Relaxed structures: Pnma NiSi(001) on Pm-3m Ni3Ge(100)

3 cells of NiSi(001) on 4 of Ni3Ge(100), with [100] along [011]; the film is strained by −0.2% and −2.5% in the plane and +1.7% along its normal. The learned potential PET-MAD placed the film on the substrate, for up to three pairs of terminations. DFT then relaxed up to 6 Å on each side of the interface, with the rest of the substrate held and the rest of the film rigid, and the same atoms of each slab alone.

The interface (16 Ge, 78 Ni and 30 Si atoms), relaxed in r2SCAN+rVV10:
124
Lattice="3.5231 3.5231 0 -7.0462 7.0462 0 0 0 40.32" pbc="T T F"
Ge 0 0.001 6.882
Ni -1.762 1.761 6.872
Ni 1.761 1.761 6.872
Ge -3.523 3.524 6.882
Ge 0 3.524 6.882
Ni -5.285 5.284 6.872
Ni -1.762 5.284 6.872
Ge -3.523 7.047 6.882
Ni -0.001 1.762 8.589
Ni -1.762 3.525 8.591
Ni 1.761 3.525 8.591
Ni -3.524 5.286 8.589
Ni -0.001 5.286 8.589
Ni -5.285 7.048 8.591
Ni -1.762 7.048 8.591
Ni -3.524 8.809 8.589
Ni 1.76 1.762 10.348
Ni -1.764 5.285 10.348
Ni 1.76 5.285 10.348
Ni -1.764 8.808 10.348
Ge 0 0 10.368
Ge -3.523 3.523 10.368
Ge 0 3.523 10.368
Ge -3.523 7.046 10.368
Ni 0 1.762 12.104
Ni -1.762 3.523 12.104
Ni 1.762 3.523 12.104
Ni -3.523 5.285 12.104
Ni 0 5.285 12.104
Ni -5.285 7.046 12.104
Ni -1.762 7.046 12.104
Ni -3.523 8.808 12.104
Ge 0 0 13.866
Ni -1.762 1.762 13.866
Ni 1.762 1.762 13.866
Ge -3.523 3.523 13.866
Ge 0 3.523 13.866
Ni -5.285 5.285 13.866
Ni -1.762 5.285 13.866
Ge -3.523 7.046 13.866
Ni 1.762 3.524 15.596
Ni -0.006 5.285 15.579
Ni -5.289 7.039 15.645
Ni -1.771 7.048 15.603
Ni -3.521 8.81 15.564
Ni 0.001 1.767 15.673
Ni -1.762 3.529 15.667
Ni -3.533 5.281 15.695
Ni -5.161 8.83 17.346
Ge 3.487 3.495 17.383
Ge 0.04 3.582 17.392
Ni 1.679 5.24 17.361
Ni -1.686 5.356 17.392
Ge -0.039 7.002 17.37
Ge -3.52 7.093 17.381
Ni -1.895 8.767 17.395
Ni 0.051 1.802 18.874
Ni -3.567 5.278 18.908
Ni -1.78 3.532 18.994
Ni -5.338 7.053 18.995
Ni 1.842 3.438 19.237
Ni -1.853 7.004 19.3
Ni 0.007 5.251 19.409
Ni -3.675 8.643 19.742
Si -1.42 1.777 20.477
Si -3.532 3.815 20.555
Si -5.865 6.394 20.959
Ni 1.059 1.651 21.074
Ni -3.567 6.247 21.131
Ni -1.306 4.007 21.271
Ni 2.712 3.509 21.804
Ni -1.775 7.965 21.858
Ni 0.486 5.689 21.996
Si -4.072 8.221 22.191
Si 0.531 3.424 22.422
Si -1.802 5.792 22.489
Si 0.49 1.017 23.274
Si -4.233 5.723 23.321
Si -1.868 3.381 23.437
Ni -3.005 9.31 23.918
Ni 1.724 4.595 23.997
Ni -0.627 6.96 24.02
Ni -0.008 2.812 24.648
Ni -4.757 7.545 24.603
Ni -2.422 5.239 24.683
Si 2.247 2.763 25.249
Si -0.127 5.1 25.24
Si -2.486 7.503 25.239
Si -1.205 1.694 26.178
Si -3.554 4.043 26.178
Si -5.903 6.391 26.178
Ni 1.066 1.615 26.802
Ni -1.282 3.964 26.802
Ni -3.631 6.312 26.802
Ni 2.829 3.376 27.463
Ni 0.48 5.725 27.463
Ni -1.869 8.074 27.463
Si 0.557 3.455 28.085
Si -1.792 5.803 28.085
Si -4.141 8.152 28.085
Si 0.463 1.012 28.999
Si -1.885 3.36 28.999
Si -4.234 5.709 28.999
Ni 1.719 4.615 29.626
Ni -0.63 6.963 29.626
Ni -2.978 9.312 29.626
Ni -0.055 2.842 30.266
Ni -2.404 5.191 30.266
Ni -4.753 7.539 30.266
Si 2.212 2.759 30.858
Si -0.136 5.108 30.858
Si -2.485 7.457 30.858
Si -1.207 1.69 31.87
Si -3.555 4.039 31.87
Si -5.904 6.387 31.87
Ni 1.041 1.588 32.371
Ni -1.308 3.937 32.371
Ni -3.657 6.286 32.371
Ni 2.774 3.322 33.023
Ni 0.425 5.67 33.023
Ni -1.924 8.019 33.023
Si 0.563 3.456 33.492
Si -1.786 5.805 33.492
Si -4.135 8.154 33.492

The strained slab of Pnma NiSi(001) alone (30 Ni and 30 Si atoms), relaxed in r2SCAN+rVV10:
60
Lattice="3.5231 3.5231 0 -7.0462 7.0462 0 0 0 26.88" pbc="T T F"
Si -1.26 1.659 6.708
Si -3.456 3.976 7.452
Si -5.988 6.508 7.451
Ni 0.85 1.731 7.723
Ni -1.186 3.767 7.723
Ni -3.698 6.266 7.765
Ni 2.604 3.6 8.319
Ni 0.682 5.522 8.319
Ni -1.912 8.052 8.349
Si -1.668 5.788 8.714
Si -4.176 8.296 8.714
Si 0.499 3.417 9.101
Si 0.443 1.01 9.883
Si -1.907 3.36 9.883
Si -4.264 5.7 9.854
Ni -0.644 6.937 10.447
Ni -3.027 9.32 10.447
Ni 1.706 4.624 10.558
Ni -2.44 5.221 11.13
Ni -4.743 7.524 11.13
Ni -0.057 2.86 11.22
Si -2.48 7.484 11.732
Si 2.219 2.75 11.763
Si -0.168 5.136 11.763
Si -1.222 1.697 12.692
Si -3.57 4.046 12.692
Si -5.919 6.395 12.692
Ni 1.05 1.618 13.315
Ni -1.299 3.967 13.315
Ni -3.647 6.316 13.315
Ni 2.813 3.38 13.976
Ni 0.464 5.729 13.976
Ni -1.885 8.077 13.976
Si 0.541 3.458 14.599
Si -1.808 5.807 14.599
Si -4.157 8.156 14.599
Si 0.447 1.015 15.512
Si -1.901 3.364 15.512
Si -4.25 5.713 15.512
Ni 1.703 4.618 16.14
Ni -0.646 6.967 16.14
Ni -2.995 9.316 16.14
Ni -0.071 2.845 16.779
Ni -2.42 5.194 16.779
Ni -4.769 7.543 16.779
Si 2.196 2.763 17.371
Si -0.153 5.112 17.371
Si -2.502 7.46 17.371
Si -1.223 1.694 18.384
Si -3.572 4.042 18.384
Si -5.921 6.391 18.384
Ni 1.024 1.592 18.884
Ni -1.324 3.941 18.884
Ni -3.673 6.289 18.884
Ni 2.758 3.325 19.537
Ni 0.409 5.674 19.537
Ni -1.94 8.023 19.537
Si 0.546 3.46 20.006
Si -1.802 5.808 20.006
Si -4.151 8.157 20.006
